Relaxed structures: Ta3NbMoS10

One point defect at a time was put into Ta3NbMoS10: S vacancy (site 4 of 10); S vacancy (site 6 of 10). The perfect cell has 45 atoms. Its lattice was held, and the atoms relaxed.

Ta3NbMoS10 (R3m), relaxed in r2SCAN+D3(BJ):
{"group": "R3m", "cell": {"a": 3.293, "c": 91.19}, "sites": [["Mo", "3a", 0, 0, 0.4005], ["Nb", "3a", 0, 0, 0.2003], ["S", "3a", 0, 0, 0.0506], ["S", "3a", 0, 0, 0.0838], ["S", "3a", 0, 0, 0.25], ["S", "3a", 0, 0, 0.2843], ["S", "3a", 0, 0, 0.4497], ["S", "3a", 0, 0, 0.4839], ["S", "3a", 0, 0, 0.6504], ["S", "3a", 0, 0, 0.6846], ["S", "3a", 0, 0, 0.8498], ["S", "3a", 0, 0, 0.8842], ["Ta", "3a", 0, 0, 0.0008], ["Ta", "3a", 0, 0, 0.6005], ["Ta", "3a", 0, 0, 0.8001]]}

Ta3NbMoS10 (R3m), relaxed in rVV10:
{"group": "R3m", "cell": {"a": 3.336, "c": 91.655}, "sites": [["Mo", "3a", 0, 0, 0.5995], ["Nb", "3a", 0, 0, 0.7997], ["S", "3a", 0, 0, 0.1157], ["S", "3a", 0, 0, 0.1503], ["S", "3a", 0, 0, 0.3152], ["S", "3a", 0, 0, 0.3498], ["S", "3a", 0, 0, 0.516], ["S", "3a", 0, 0, 0.5505], ["S", "3a", 0, 0, 0.7155], ["S", "3a", 0, 0, 0.7501], ["S", "3a", 0, 0, 0.916], ["S", "3a", 0, 0, 0.9496], ["Ta", "3a", 0, 0, 0.1999], ["Ta", "3a", 0, 0, 0.3995], ["Ta", "3a", 0, 0, 0.9992]]}

A neutral S vacancy (site 4 of 10) in Ta3NbMoS10 (R3m), 45-atom cell, relaxed in r2SCAN+D3(BJ):
44
Lattice="-4.94 -2.8521 0 4.94 -2.8521 0 1.6467 0.9507 30.3967" pbc="T T T"
Ta 0 -5.467 0.096
Ta -1.851 -2.97 0.097
Ta 1.852 -2.971 0.096
S 0.001 -1.901 1.058
S -3.293 -1.901 1.725
S 3.293 -1.901 1.725
S -1.641 -2.849 4.638
S 1.642 -2.849 4.638
S 0 -0.006 4.638
Mo 0 -3.804 6.151
Mo 3.292 -3.802 6.151
Mo 1.648 -0.95 6.151
S -1.645 -2.851 7.667
S 1.646 -2.851 7.667
S 0 -0.001 7.667
S 0 -3.803 10.63
S -1.647 -0.951 10.63
S 1.647 -0.951 10.63
Ta -3.293 -1.901 12.189
Ta 0 -1.901 12.189
Ta 3.293 -1.901 12.189
S 0 -3.803 13.749
S -1.647 -0.951 13.749
S 1.647 -0.951 13.749
S -3.294 -1.902 16.711
S 0 -1.902 16.711
S 3.293 -1.902 16.711
Nb -1.647 -2.852 18.273
Nb 1.647 -2.852 18.273
Nb 0 0 18.273
S -3.294 -1.902 19.842
S 0 -1.901 19.842
S 3.293 -1.902 19.842
S -1.646 -2.852 22.799
S 1.647 -2.854 22.799
S 4.939 -2.851 22.799
Ta 1.646 -0.951 24.349
Ta 0 -3.803 24.354
Ta -1.647 -0.951 24.354
S -1.649 -2.854 25.918
S 1.647 -2.85 25.918
S 0.002 -0.001 25.918
S 0 -3.803 28.859
S -1.647 -0.951 28.859

A neutral S vacancy (site 4 of 10) in Ta3NbMoS10 (R3m), 45-atom cell, relaxed in rVV10:
44
Lattice="-5.0046 -2.8894 0 5.0046 -2.8894 0 1.6682 0.9631 30.5518" pbc="T T T"
Ta 0.001 -5.528 0.094
Ta -1.886 -3.015 0.093
Ta 1.886 -3.014 0.094
S 0 -1.926 1.035
S -3.336 -1.926 1.753
S 3.337 -1.926 1.753
S -1.662 -2.886 4.641
S 1.662 -2.886 4.641
S 0 -0.007 4.641
Mo 0 -3.854 6.178
Mo 3.335 -3.852 6.178
Mo 1.67 -0.962 6.178
S -1.667 -2.889 7.718
S 1.667 -2.889 7.718
S 0 -0.001 7.718
S 0 -3.853 10.664
S -1.668 -0.963 10.664
S 1.668 -0.963 10.664
Ta -3.336 -1.926 12.247
Ta 0 -1.926 12.247
Ta 3.336 -1.926 12.247
S 0 -3.852 13.831
S -1.668 -0.963 13.831
S 1.668 -0.963 13.831
S -3.337 -1.926 16.785
S 0 -1.926 16.785
S 3.336 -1.926 16.785
Nb -1.668 -2.89 18.369
Nb 1.668 -2.89 18.369
Nb 0 0 18.369
S -3.337 -1.926 19.96
S 0 -1.926 19.96
S 3.336 -1.926 19.96
S -1.667 -2.889 22.909
S 1.668 -2.891 22.909
S 5.003 -2.889 22.909
Ta 0 -3.853 24.489
Ta -1.668 -0.963 24.489
Ta 1.668 -0.963 24.484
S -1.671 -2.891 26.078
S 1.668 -2.886 26.077
S 0.003 -0.002 26.077
S 0.001 -3.852 28.984
S -1.668 -0.963 28.984

A neutral S vacancy (site 6 of 10) in Ta3NbMoS10 (R3m), 45-atom cell, relaxed in r2SCAN+D3(BJ):
44
Lattice="-4.94 -2.8521 0 4.94 -2.8521 0 1.6467 0.9507 30.3967" pbc="T T T"
Ta -1.647 -2.853 0.07
Ta 1.646 -2.852 0.07
Ta 0 0 0.07
S -3.294 -1.902 1.633
S -0.001 -1.902 1.633
S 3.293 -1.902 1.633
S -1.646 -2.854 4.611
S 1.646 -2.851 4.611
S 0.002 0.001 4.611
Mo 0 -3.803 6.128
Mo -1.646 -0.951 6.122
Mo 1.647 -0.951 6.128
S 1.65 -2.854 7.642
S -1.646 -2.848 7.642
S -0.003 -0.002 7.642
S 0.001 -3.802 10.586
S 1.647 -0.95 10.586
Ta -3.498 -2.02 12.223
Ta 0.206 -2.02 12.223
Ta 3.294 -1.663 12.223
S -1.646 -0.951 13.179
S 0.001 -3.803 13.849
S 1.647 -0.95 13.849
S -3.289 -1.899 16.723
S -0.004 -1.899 16.723
S 3.294 -1.906 16.723
Nb -1.646 -2.852 18.291
Nb 1.647 -2.852 18.291
Nb 0 0 18.291
S -3.293 -1.901 19.853
S 0 -1.901 19.853
S 3.294 -1.901 19.853
S -1.647 -2.852 22.807
S 1.646 -2.852 22.807
S 0 0 22.807
Ta 0 -3.803 24.364
Ta -1.647 -0.951 24.364
Ta 1.646 -0.951 24.364
S -1.647 -2.852 25.926
S 1.646 -2.852 25.926
S 0 0 25.926
S 0 -3.803 28.91
S -1.647 -0.951 28.91
S 1.646 -0.951 28.91

A neutral S vacancy (site 6 of 10) in Ta3NbMoS10 (R3m), 45-atom cell, relaxed in rVV10:
44
Lattice="-5.0046 -2.8894 0 5.0046 -2.8894 0 1.6682 0.9631 30.5518" pbc="T T T"
Ta -1.669 -2.89 0.074
Ta 1.667 -2.89 0.074
Ta -0.001 0 0.074
S -3.337 -1.927 1.661
S -0.001 -1.927 1.661
S 3.336 -1.927 1.661
S -1.668 -2.891 4.62
S 1.667 -2.889 4.62
S 0.001 0.001 4.62
Mo 0 -3.852 6.159
Mo -1.668 -0.963 6.153
Mo 1.668 -0.963 6.159
S -1.668 -2.885 7.696
S 1.672 -2.891 7.696
S -0.003 -0.002 7.696
S 0.002 -3.851 10.608
S 1.67 -0.962 10.608
Ta -3.553 -2.052 12.273
Ta 0.221 -2.051 12.273
Ta 3.338 -1.673 12.273
S -1.667 -0.962 13.208
S 0.002 -3.851 13.93
S 1.67 -0.962 13.93
S -3.332 -1.924 16.796
S -0.005 -1.923 16.796
S 3.336 -1.932 16.796
Nb -1.668 -2.891 18.386
Nb 1.667 -2.889 18.386
Nb 0.001 0 18.386
S -3.336 -1.926 19.97
S -0.001 -1.926 19.97
S 3.336 -1.927 19.97
S -1.669 -2.89 22.915
S 1.668 -2.89 22.915
S -0.001 0 22.915
Ta -0.001 -3.853 24.497
Ta -1.669 -0.964 24.497
Ta 1.668 -0.964 24.497
S -1.669 -2.89 26.083
S 1.667 -2.89 26.083
S -0.001 0 26.083
S -0.001 -3.853 29.045
S -1.669 -0.964 29.045
S 1.667 -0.964 29.045
